Relaxed structures: amorphous Fe49Co20Al16B15

A learned potential made each cell by melting and quenching, and DFT then relaxed it at 0 K.

A cell of the glass, with its volume free (Al16B15Co19Fe48), relaxed in r2SCAN:
98
Lattice="10.2692 0 0 0 10.2692 0 0 0 10.2692" pbc="T T T"
Fe 5.461 3.969 0.21
B 7.509 4.573 0.186
Co 7.575 6.712 0.244
Fe 3.344 8.503 0.225
B 1.951 10.142 0.495
Co 0.965 4.369 0.595
Fe 0.735 8.521 0.657
Fe 3.944 0.627 0.819
Fe 5.878 8.206 0.809
Fe 1.384 1.839 0.879
Co 6.397 0.295 1.054
B 9.268 1.191 1.111
Fe 7.493 2.571 1.233
Co 3.093 4.848 1.161
B 5.41 2.185 1.298
Fe 8.654 9.162 1.277
Co 9.884 6.647 1.394
Fe 6.042 5.555 1.801
Al 2.189 6.87 1.876
Fe 8.591 4.763 1.996
B 4.695 9.421 2.107
B 1.832 3.4 2.241
Fe 0.357 0.133 2.276
Co 3.793 2.906 2.289
Fe 2.573 9.248 2.356
Fe 10.038 2.746 2.482
Fe 7.614 7.195 2.57
Fe 4.623 7.422 2.689
Fe 0.779 5.037 2.895
Fe 8.343 0.895 3.041
Fe 5.18 1.006 3.048
Fe 6.03 3.42 2.964
Fe 6.607 9.337 3.076
Al 2.363 1.3 3.16
B 8.146 3.129 3.294
Fe 0.467 8.082 3.26
Al 3.566 5.097 3.46
B 8.618 8.688 3.723
B 2.547 7.831 3.912
B 5.601 5.989 4.002
Fe 9.266 6.431 4.075
Fe 7.316 4.988 4.249
B 9.865 9.816 4.196
Fe 4.093 9.33 4.281
Fe 2.053 3.41 4.396
Fe 0.101 1.654 4.737
Fe 9.525 4.011 4.731
Fe 1.589 9.846 4.698
Al 6.915 1.972 4.826
Co 1.475 6.151 4.8
Fe 6.751 7.736 4.768
Co 4.084 1.836 4.887
Co 4.063 6.854 4.971
Fe 5.005 3.988 5.238
Fe 8.147 10.036 5.31
B 2.126 1.521 5.455
Fe 5.816 10.233 5.637
B 10.138 5.646 5.899
Fe 9.862 8.041 5.903
B 10.093 10.246 5.923
Al 2.308 8.092 6.1
Fe 3.074 5.106 6.25
Fe 5.941 6.109 6.306
Co 8.31 6.122 6.348
Al 0.99 3.608 6.538
Al 7.31 3.886 6.5
Fe 3.504 0.129 6.638
Fe 4.872 8.327 6.585
Co 5.555 2.164 6.86
Co 1.202 0.768 7.128
Al 7.425 8.312 7.086
Fe 9.299 1.917 7.294
Al 3.231 2.569 7.252
Fe 7.198 0.697 7.533
Fe 0.879 6.359 7.487
Co 9.378 4.378 7.612
Fe 9.326 9.725 7.762
Al 5.066 4.419 7.985
Al 3.471 6.949 8.086
Co 7.288 5.504 8.461
Al 1.479 8.847 8.499
Co 1.186 2.64 8.739
Fe 2.696 4.722 8.677
Fe 5.847 7.3 8.702
Al 4.881 9.547 8.739
Fe 7.353 3.199 8.831
B 0.704 4.643 8.807
Co 2.809 0.66 9.031
Co 9.453 7.795 9.177
Al 5.551 1.696 9.321
Fe 7.441 9.106 9.449
Fe 0.152 0.432 9.663
Co 8.124 1.005 9.654
Co 9.348 5.439 9.703
Fe 1.546 6.518 9.782
Al 9.506 2.984 10.025
Al 3.29 2.866 10.057
Fe 4.39 6.23 10.264

A cell of the glass, with its volume free (Al16B15Co21Fe50), relaxed in r2SCAN:
102
Lattice="10.4168 0 0 0 10.4168 0 0 0 10.4168" pbc="T T T"
Fe 5.4 8.272 0.027
B 0.54 9.669 0.173
Co 6.181 0.189 0.306
Al 1.169 5.941 0.36
Fe 3.681 6.49 0.376
Fe 2.203 8.445 0.395
Al 4.028 4.201 0.543
Fe 10.193 1.205 0.622
Co 9.927 7.904 0.703
Al 8.351 9.745 1.02
Fe 2.039 0.395 1.22
Fe 3.895 1.92 1.241
Al 1.659 3.247 1.216
Fe 7.761 4.401 1.247
Fe 7.535 6.909 1.215
Fe 7.853 1.906 1.315
B 5.887 1.476 1.861
Co 5.459 5.968 1.888
Fe 4.477 10.178 1.889
Co 9.695 5.638 1.99
Fe 9.783 3.135 2.151
Fe 5.771 3.553 2.178
Fe 3.688 7.953 2.295
Fe 0.279 9.514 2.348
Fe 6.187 8.386 2.412
Fe 1.145 7.135 2.627
Al 3.21 5.537 2.857
Fe 9.241 0.841 3.004
Al 8.807 7.967 2.985
B 3.204 1.051 3.058
Fe 1.127 1.729 3.13
Fe 6.924 0.122 3.208
Fe 7.406 5.656 3.364
Co 7.703 2.884 3.539
Fe 3.191 3.142 3.527
Fe 0.962 4.439 3.49
Fe 2.257 9.675 3.53
B 9.168 4.365 3.639
Fe 5.111 1.719 3.755
Fe 5.231 6.842 4.207
Al 4.605 9.632 4.279
Fe 9.724 6.197 4.368
B 6.68 8.732 4.382
Al 5.45 4.158 4.488
Fe 2.921 7.454 4.494
B 1.361 6.16 4.606
Co 0.536 8.276 4.649
B 8.311 1.082 4.802
Co 0.171 0.347 4.92
Fe 9.863 2.688 4.975
B 1.635 3.161 4.971
Fe 8.594 9.33 5.055
Fe 2.547 1.294 5.15
Fe 3.011 4.865 5.397
Fe 8.36 4.604 5.623
Al 7.369 6.905 5.588
Fe 6.508 0.32 5.69
Co 7.165 2.538 5.785
Co 0.629 4.724 6.004
Co 5.663 8.599 6.141
Co 3.014 9.105 6.067
Fe 4.656 2.194 6.195
B 1.617 10.317 6.341
Co 5.9 4.991 6.625
Al 4.064 6.823 6.62
Fe 9.643 6.835 6.581
Fe 1.55 7.047 6.584
B 4.699 10.293 6.66
Fe 0.01 9.189 6.824
Fe 8.685 0.792 6.948
Fe 2.023 3.104 7.132
Co 0.597 1.253 7.239
Fe 8.188 8.588 7.298
B 7.339 3.758 7.386
Fe 3.151 0.78 7.504
Co 9.292 3.186 7.47
B 2.224 5.211 7.492
Fe 8.063 5.724 7.896
Fe 6.315 1.892 7.961
Fe 6.149 7.219 7.952
Co 4.075 8.757 8.189
Fe 4.217 5.054 8.327
Co 0.269 5.212 8.262
Al 6.307 9.82 8.338
B 5.931 3.933 8.454
Fe 1.727 9.395 8.55
B 9.856 1.648 8.79
Al 4.034 2.638 8.795
Co 2.371 6.807 8.768
Co 10.389 7.591 8.792
B 4.393 6.984 8.984
Co 9.736 9.97 9.048
Al 1.645 1.706 9.4
Co 7.782 3.701 9.384
Co 2.168 4.244 9.38
Fe 8.037 1.134 9.468
Fe 7.823 8.033 9.558
Al 3.864 0.04 9.84
Al 6.205 5.646 9.922
Fe 10.116 3.487 9.952
Al 9.071 5.816 10.064
Fe 5.975 2.652 10.38

A cell of the glass, with its volume free (Al16B15Co19Fe48), relaxed in r2SCAN:
98
Lattice="10.2524 0 0 0 10.2524 0 0 0 10.2524" pbc="T T T"
Al 8.006 7.68 0.041
Fe 1.325 4.141 0.24
Al 3.676 5.977 0.246
Fe 2.836 8.372 0.213
Co 3.828 3.331 0.297
Fe 0.27 7.924 0.297
Fe 9.856 5.685 0.504
B 4.675 9.437 0.543
B 9.074 0.903 0.912
Co 5.162 1.085 0.947
Fe 6.296 6.045 1.034
Al 6.206 3.446 1.124
Co 0.965 10.118 1.222
Fe 2.21 1.931 1.426
Fe 9.089 3.283 1.435
B 8.113 5.165 1.432
Co 1.895 5.89 1.843
B 2.74 3.987 1.861
Fe 8.933 9.299 1.937
Fe 6.435 8.899 1.979
Fe 4.285 7.618 2.099
Fe 7.466 1.412 2.225
Fe 3.596 9.989 2.26
Fe 4.524 5.086 2.351
Co 8.318 6.933 2.355
Al 1.596 8.163 2.402
Co 10.103 1.389 2.637
B 5.505 0.698 2.817
Fe 4.11 2.5 2.859
Al 9.954 5.287 2.972
Fe 1.119 3.212 3.064
Fe 7.341 4.292 3.137
B 2.997 6.785 3.373
Al 6.295 6.454 3.65
B 9.704 7.514 3.686
B 6.7 10.231 3.813
Al 2.075 0.892 3.851
Fe 0.191 9.418 3.869
Al 2.722 4.727 3.966
Fe 5.383 8.61 4.129
Co 8.985 3.112 4.209
Fe 8.642 0.621 4.282
Co 6.362 2.117 4.259
Fe 7.878 8.444 4.257
Fe 5.146 4.192 4.446
Fe 2.977 8.753 4.399
Fe 1.241 6.728 4.471
Fe 4.513 0.504 4.573
Fe 8.623 6.021 5.024
Co 4.153 6.486 4.984
Co 0.623 4.294 5.184
Fe 3.311 2.68 5.301
Co 7.085 4.327 5.659
Al 0.406 1.962 5.825
Co 9.868 7.84 5.823
Co 6.738 9.9 5.884
Al 1.24 9.525 6.04
Fe 7.941 2.004 6.096
Co 2.626 4.793 6.341
Fe 6.379 6.718 6.257
B 7.951 8.004 6.271
Al 4.644 8.684 6.436
Fe 3.16 0.51 6.495
Al 5.449 1.744 6.545
Al 2.368 7.21 6.593
Al 9.037 9.947 6.824
Al 4.935 4.47 6.887
Fe 0.432 5.845 6.911
Fe 9.037 4.174 6.988
B 7.067 5.22 7.611
Fe 3.298 2.438 7.738
Co 6.979 3.236 7.9
Fe 8.69 6.768 7.913
Fe 9.33 1.923 8.048
Fe 0.971 3.474 8.009
Fe 6.892 8.536 8.037
Co 7.196 0.739 8.105
Fe 1.288 0.845 8.093
Fe 4.344 6.784 8.096
Co 0.428 8.364 8.056
Fe 2.776 8.976 8.18
Fe 3.034 4.582 8.612
Fe 4.952 9.965 8.623
B 6.629 6.523 8.707
B 10.037 5.142 8.77
Al 5.353 2.158 9.146
Fe 1.511 6.441 9.131
Fe 5.486 4.803 9.283
B 2.221 2.515 9.473
B 9.604 3.603 9.498
Fe 9.341 9.94 9.46
Fe 7.942 4.887 9.585
B 1.246 9.57 9.571
Fe 3.009 0.584 9.896
Fe 7.914 2.152 9.925
Fe 5.456 7.809 9.937
Co 0.337 1.894 10.152
Co 7.019 10.068 10.25

A cell of the glass, with its volume free (Al16B15Co21Fe50), relaxed in r2SCAN:
102
Lattice="10.4161 0 0 0 10.4161 0 0 0 10.4161" pbc="T T T"
Fe 5.477 2.071 0.008
Fe 7.488 3.567 0.048
Fe 6.424 7.226 0.108
Fe 10.261 0.393 0.299
Fe 0.703 2.926 0.338
Fe 2.609 7.275 0.811
Fe 5.26 4.425 0.862
Fe 7.688 1.021 1.004
Co 2.805 1.515 1.212
Fe 4.611 8.649 1.221
B 4.507 6.466 1.437
Co 9.513 4.433 1.461
Co 3.031 5.009 1.561
Al 0.474 8.556 1.562
Fe 8.735 7.229 1.68
Fe 0.841 5.939 1.818
Al 7.334 5.21 1.906
Fe 6.968 9.235 1.899
Al 5.17 0.617 1.954
Fe 9.359 2.22 2.174
Fe 0.903 0.695 2.322
Fe 6.621 2.762 2.321
Co 6.106 7.193 2.464
Fe 9.191 9.968 2.542
Fe 1.511 3.046 2.626
Co 4.137 2.98 2.559
Al 2.745 9.502 2.553
B 9.55 5.873 3.107
Fe 3.446 7.141 3.24
Fe 5.03 5.156 3.304
Co 7.563 0.725 3.709
Fe 9.902 7.858 3.794
Fe 2.407 4.972 3.877
B 0.69 6.106 3.946
Fe 5.006 9.399 3.908
Fe 10.324 4.161 3.97
Co 7.809 6.185 4.035
Al 2.785 1.325 4.058
B 5.808 3.435 4.091
Fe 7.66 8.559 4.097
Fe 5.442 1.47 4.261
Co 0.743 9.819 4.345
Al 8.06 3.156 4.392
Fe 10.131 1.586 4.52
Al 5.658 7.153 4.739
B 9.042 10.076 4.825
Co 1.551 3.078 5.246
Fe 4.109 3.426 5.2
Fe 1.639 7.455 5.203
Co 2.883 9.536 5.211
B 3.655 7.764 5.257
Fe 6.513 4.855 5.454
Fe 9.684 6.066 5.547
Fe 3.944 5.744 5.556
Al 6.63 10.09 5.824
Co 4.185 0.811 6.095
Co 9.567 8.519 6.068
B 10.021 0.063 6.319
Fe 8.35 1.474 6.293
Al 1.541 5.221 6.349
Al 7.579 7.089 6.323
Fe 9.832 3.484 6.446
B 1.07 9.272 6.359
Fe 1.497 0.966 6.614
B 2.901 2.527 6.612
Al 6.05 2.452 6.592
Co 4.87 8.571 6.602
B 5.131 4.477 6.799
Fe 3.267 6.929 7.457
Co 0.946 7.425 7.487
Co 3.41 4.352 7.64
Al 7.724 4.547 7.78
Fe 5.67 6.179 7.775
Al 2.949 9.645 7.763
Co 8.3 9.993 7.814
Fe 5.618 0.337 8.021
Fe 1.345 3.209 7.997
Fe 10.114 5.515 8.029
Fe 9.908 1.49 8.227
Co 3.784 1.847 8.246
Fe 8.937 7.552 8.262
Al 6.594 8.413 8.313
Fe 0.282 9.541 8.388
Co 7.389 1.903 8.703
Fe 5.444 3.725 8.758
Fe 9.557 3.688 9.211
B 2.233 7.531 9.169
Al 1.736 1.124 9.286
Co 1.757 5.435 9.255
Fe 4.326 8.296 9.315
B 8.528 0.426 9.566
B 6.41 5.282 9.645
Fe 4.174 5.912 9.704
Co 0.278 7.304 9.938
Fe 4.005 0.228 10.038
Al 3.19 3.449 10.023
Co 8.39 5.952 9.97
Fe 6.398 9.996 10.126
B 9.041 2.035 10.223
B 10.369 5.335 10.283
Fe 2.042 9.364 10.306
Fe 8.656 8.905 10.361
